Relaxed crystal structures

TaNiAl (Cmcm), relaxed in r2SCAN:
{"group": "Cmcm", "cell": {"a": 4.879, "b": 8.492, "c": 8.018}, "sites": [["Ta", "8f", 0, 0.3336, 0.0648], ["Al", "4a", 0, 0, 0], ["Al", "4c", 0, 0.8157, 0.25], ["Ni", "8g", 0.2461, 0.5768, 0.25]]}

TaNiAl (Imma), relaxed in r2SCAN:
{"group": "Imma", "cell": {"a": 4.996, "b": 4.861, "c": 6.832}, "sites": [["Ta", "4e", 0, 0.25, 0.6246], ["Ni", "4a", 0, 0, 0], ["Al", "4c", 0.25, 0.25, 0.25]]}

HfNiAl (Imma), relaxed in r2SCAN:
{"group": "Imma", "cell": {"a": 5.157, "b": 5.044, "c": 6.946}, "sites": [["Hf", "4e", 0, 0.25, 0.6337], ["Ni", "4a", 0, 0, 0], ["Al", "4c", 0.25, 0.25, 0.25]]}

HfNiAl (Pnma), relaxed in r2SCAN:
{"group": "Pnma", "cell": {"a": 6.46, "b": 3.957, "c": 7.282}, "sites": [["Hf", "4c", 0.0172, 0.25, 0.68], ["Al", "4c", 0.1492, 0.25, 0.0665], ["Ni", "4c", 0.7636, 0.25, 0.109]]}

ScNiAl (Imma), relaxed in r2SCAN:
{"group": "Imma", "cell": {"a": 5.19, "b": 5.15, "c": 6.894}, "sites": [["Sc", "4e", 0, 0.25, 0.6349], ["Ni", "4a", 0, 0, 0], ["Al", "4c", 0.25, 0.25, 0.25]]}

TiNiAl (Imma), relaxed in r2SCAN:
{"group": "Imma", "cell": {"a": 5.015, "b": 4.901, "c": 6.736}, "sites": [["Ti", "4e", 0, 0.25, 0.629], ["Ni", "4a", 0, 0, 0], ["Al", "4c", 0.25, 0.25, 0.25]]}

ScNiAl (Pnma), relaxed in r2SCAN:
{"group": "Pnma", "cell": {"a": 6.268, "b": 4.122, "c": 7.321}, "sites": [["Sc", "4c", 0.0317, 0.25, 0.177], ["Ni", "4c", 0.2625, 0.25, 0.8785], ["Al", "4c", 0.144, 0.25, 0.5591]]}

ScNiAl (Cmcm), relaxed in r2SCAN:
{"group": "Cmcm", "cell": {"a": 5.145, "b": 8.669, "c": 8.259}, "sites": [["Sc", "8f", 0, 0.3376, 0.0663], ["Al", "4a", 0, 0, 0], ["Al", "4c", 0, 0.8164, 0.25], ["Ni", "8g", 0.2501, 0.5783, 0.25]]}
